Relaxed surfaces of SnNbO4 (Cmmm)

Miller indices refer to the conventional cell with roughly a = 6.8 Å, b = 6.7 Å, c = 3.1 Å. A slab's termination, or an adsorbate's site, needn't be the most stable one. Unless it was free, the lattice is the bulk crystal's, which may come from another functional.

A (201) slab (10 Nb, 40 O and 10 Sn atoms), relaxed in r2SCAN+rVV10 with the first 22 atoms held:
60
Lattice="5.7255 0 0 -2.1674 10.8857 0 0 0 26.3355" pbc="T T F"
O 1.089 0.79 11.78
O 2.868 6.233 11.78
O 3.964 1.199 12.012
O 2.37 3.397 12.012
Nb 1.194 5.019 12.012
O 0.017 6.642 12.012
O -1.576 8.84 12.012
Nb 2.973 10.462 12.012
O -0.48 3.806 12.244
O 1.299 9.249 12.244
Sn 2.299 1.669 13.168
Sn 4.078 7.112 13.168
O 1.133 4.975 14.091
O 2.912 10.418 14.091
O 0.635 2.139 14.323
Nb -0.541 3.761 14.323
O 4.008 5.384 14.323
O 2.414 7.582 14.323
Nb 1.238 9.204 14.323
O 0.061 10.827 14.323
O 3.51 2.548 14.555
O -0.436 7.991 14.555
O 3.934 1.773 6.65
O 1.704 3.742 7.007
Nb 2.524 2.191 7.549
O 1.249 0.766 7.789
Sn 0.57 5.258 7.796
O 2.442 6.205 7.913
Sn 1.781 9.524 8.434
O 2.735 2.013 9.505
O -1.185 7.439 9.542
Nb 3.078 6.309 9.624
Nb 0.998 0.758 9.702
O 3.93 4.615 9.721
O 0.143 10.058 9.733
O -0.094 2.274 9.77
O 1.731 7.895 9.793
O 3.037 10.425 9.924
O 1.21 5.088 10.163
Sn 4.046 2.947 10.776
Sn 0.087 8.361 10.835
Sn 0.565 0.42 15.501
Sn 2.333 5.833 15.559
O -0.557 3.692 16.173
O 1.175 9.241 16.412
O 4.647 0.885 16.543
O 2.449 4.166 16.615
O 0.746 6.506 16.565
Nb -0.345 8.022 16.633
O -1.657 9.609 16.603
Nb 3.301 2.472 16.712
O 1.838 1.342 16.793
O 3.643 6.769 16.831
Sn 2.43 10.142 17.901
O 3.936 2.575 18.423
Sn 0.081 3.523 18.542
O -0.594 8.014 18.546
Nb 3.855 6.591 18.787
O 4.673 5.038 19.33
O 2.447 7.012 19.688

A (201) slab (10 Nb, 40 O and 10 Sn atoms), relaxed in r2SCAN+rVV10 with the first 22 atoms held:
60
Lattice="5.7255 0 0 -2.1674 10.8857 0 0 0 26.1035" pbc="T T F"
O 1.133 4.975 11.78
O 2.912 10.418 11.78
O 0.635 2.139 12.012
Nb -0.541 3.761 12.012
O 4.008 5.384 12.012
O 2.414 7.582 12.012
Nb 1.238 9.204 12.012
O 0.061 10.827 12.012
O 3.51 2.548 12.244
O -0.436 7.991 12.244
Sn 0.564 0.411 13.168
Sn 2.343 5.854 13.168
O -0.602 3.717 14.091
O 1.177 9.16 14.091
O 4.625 0.881 14.323
Nb 3.449 2.503 14.323
O 2.273 4.126 14.323
O 0.679 6.324 14.323
Nb -0.497 7.946 14.323
O -1.674 9.569 14.323
O 1.775 1.29 14.555
O 3.554 6.732 14.555
O 0.475 2.386 7.068
O 4.193 5.159 7.068
O 2.254 7.829 7.069
O 0.246 10.601 7.069
Nb 1.026 0.746 7.682
Nb 2.804 6.19 7.682
Sn 4.254 3.089 7.844
O 1.31 5.102 7.774
Sn 0.307 8.532 7.845
O 3.089 10.545 7.774
O 1.019 0.739 9.585
O 2.798 6.182 9.585
Nb 1.023 4.895 9.741
Nb 2.802 10.338 9.74
O 3.904 1.056 9.774
O 2.213 3.383 9.774
O -0.043 6.499 9.774
O -1.733 8.826 9.774
O -0.54 3.765 9.862
O 1.239 9.207 9.862
Sn 2.346 1.702 10.827
Sn 4.125 7.145 10.827
Sn 0.64 4.619 15.576
Sn 2.419 10.062 15.576
O 3.364 2.441 16.216
O -0.583 7.884 16.216
O 0.528 2.897 16.623
O 4.694 5.047 16.622
O 2.307 8.34 16.623
O 0.747 10.49 16.622
O 0.109 0.081 16.847
O 1.888 5.524 16.847
Nb 1.632 1.186 16.868
Nb 3.411 6.629 16.868
Sn 4.535 3.291 17.86
Sn 0.588 8.734 17.86
O 1.965 1.426 18.541
O 3.744 6.869 18.541

A (311) slab (6 Nb, 24 O and 6 Sn atoms), relaxed in r2SCAN+rVV10 with the first 12 atoms held:
36
Lattice="5.7255 0 0 -2.2114 7.0882 0 0 0 24.7112" pbc="T T F"
O 4.105 3.27 10.939
O 1.255 3.581 11.292
Sn 4.034 1.26 11.468
Nb 2.929 4.804 11.468
O -1.123 6.027 11.645
O 1.753 6.338 11.997
O 2.37 1.327 12.714
O -0.48 1.638 13.066
Nb 1.194 2.861 13.243
Sn 0.088 6.405 13.243
O 2.868 4.084 13.419
O 0.017 4.395 13.772
O 3.534 0.334 7.047
Sn 1.764 5.306 7.566
O 1.099 0.379 8.016
Nb 2.89 1.617 8.147
O 1.526 3.034 8.242
O 4.335 2.747 8.289
O 0.099 5.2 9.075
O 2.942 5.564 9.479
Sn 0.06 3.2 9.627
Nb -1.192 6.638 9.599
O 2.812 0.812 9.9
O -0.027 1.2 10.294
O -1.576 6.465 14.417
O 1.311 6.854 14.811
Nb 5.315 1.027 15.113
Sn 4.063 4.465 15.085
O 1.18 2.102 15.232
O 4.023 2.465 15.637
O -0.212 4.919 16.422
O 2.597 4.631 16.469
Nb 1.232 6.048 16.564
O 5.235 0.198 16.695
Sn 2.358 2.36 17.145
O 2.8 0.244 17.663

A (221) slab (12 Nb, 48 O and 12 Sn atoms), relaxed in r2SCAN+rVV10 with the first 30 atoms held:
72
Lattice="7.9115 0 0 -0.0637 9.5595 0 0 0 26.5735" pbc="T T F"
O 2.21 0.917 11.199
O 2.178 5.696 11.199
Sn 0.346 4.73 11.382
Sn 0.314 9.509 11.382
O 6.425 3.763 11.565
O 6.393 8.542 11.565
O 4.901 1.378 12.143
O 4.869 6.157 12.143
Nb 3.062 2.331 12.335
Nb 3.03 7.111 12.335
O 1.223 3.285 12.526
O 1.191 8.065 12.526
O 7.61 0.9 13.104
O 7.579 5.68 13.104
Sn 5.746 4.713 13.287
Sn 5.714 9.493 13.287
O 3.914 3.746 13.47
O 3.882 8.526 13.47
O 2.39 1.361 14.048
O 2.358 6.141 14.048
Nb 0.551 2.315 14.239
Nb 0.519 7.094 14.239
O 6.623 3.268 14.43
O 6.591 8.048 14.43
O 5.099 0.883 15.008
O 5.067 5.663 15.008
Sn 3.235 4.696 15.191
Sn 3.203 9.476 15.191
O 1.402 3.729 15.375
O 1.37 8.509 15.375
Sn 6.057 4.344 6.914
O 7.709 3.027 6.958
O 7.237 5.99 7.361
O 1.693 1.465 8.299
O 1.841 6.425 8.428
Nb 0.228 2.441 8.645
Nb 0.117 6.965 8.718
Sn 2.982 4.704 8.784
Sn 2.824 9.322 8.763
O 6.064 3.364 8.881
O 6.235 8.037 8.894
O 4.62 5.871 9.316
O 4.489 1.096 9.366
O 0.908 3.9 9.619
O 0.847 8.634 9.615
O 7.278 1.41 10.17
Nb 5.43 2.296 10.295
O 7.296 6.175 10.293
Nb 5.407 7.193 10.285
O 3.738 3.258 10.846
O 3.7 8.04 10.816
O 7.787 1.388 15.728
O 7.761 6.166 15.757
Nb 6.094 2.349 16.279
Nb 6.053 7.012 16.289
O 4.163 8.03 16.28
O 4.246 3.236 16.404
O 2.705 0.746 16.955
O 2.702 5.571 16.959
O 7.035 3.551 17.208
O 6.84 8.335 17.258
O 5.46 1.281 17.692
O 5.226 6.169 17.68
Sn 0.724 4.883 17.811
Sn 0.567 9.501 17.789
Nb 3.385 2.205 17.929
Nb 3.431 7.24 17.855
O 1.707 7.78 18.146
O 1.919 3.18 18.275
O 4.222 8.216 19.212
O 3.817 1.621 19.616
Sn 5.467 0.301 19.659

A (310) slab (10 Nb, 40 O and 10 Sn atoms, net moment 0.9 μB), relaxed in r2SCAN+rVV10 with the first 24 atoms held:
60
Lattice="6.3036 0 0 0 10.6412 0 0 0 26.1636" pbc="T T F"
Nb 1.576 1.016 11.044
Nb 4.728 1.016 11.044
O 1.576 2.915 11.685
O 4.728 2.915 11.685
O 0 7.82 11.904
O 3.152 7.82 11.904
Sn 0 4.201 12.118
Sn 3.152 4.201 12.118
O 0 0.582 12.332
O 3.152 0.582 12.332
O 1.576 5.487 12.552
O 4.728 5.487 12.552
Nb 1.576 7.386 13.192
Nb 4.728 7.386 13.192
O 1.576 9.285 13.832
O 4.728 9.285 13.832
O 0 3.55 14.052
O 3.152 3.55 14.052
Sn 0 10.572 14.265
Sn 3.152 10.572 14.265
O 0 6.953 14.479
O 3.152 6.953 14.479
O 1.576 1.217 14.699
O 4.728 1.217 14.699
O 1.576 1.004 7.141
O 4.728 1.004 7.141
Sn 0 2.015 7.817
Sn 3.152 2.015 7.817
O 0 5.704 7.842
O 3.152 5.704 7.842
O 1.576 3.395 8.125
O 4.728 3.395 8.125
Nb 1.576 5.324 8.884
Nb 4.728 5.324 8.884
Sn 0 8.563 9.602
Sn 3.152 8.563 9.602
O 0 1.467 9.786
O 3.152 1.467 9.786
O 1.576 6.973 9.758
O 4.728 6.973 9.758
O 0 4.691 10.166
O 3.152 4.691 10.166
O 1.576 9.863 10.573
O 4.728 9.863 10.573
Nb 1.576 3.124 15.385
Nb 4.728 3.124 15.385
O 1.576 4.973 15.961
O 4.728 4.973 15.962
O 0 9.996 16.192
O 3.152 9.996 16.192
O 0 2.708 16.421
O 3.152 2.708 16.421
Sn 0 6.366 16.53
Sn 3.152 6.366 16.53
Nb 1.576 10.073 17.665
Nb 4.728 10.072 17.665
O 1.576 8.401 18.06
O 4.728 8.4 18.059
O 0 0.099 18.574
O 3.152 0.099 18.574
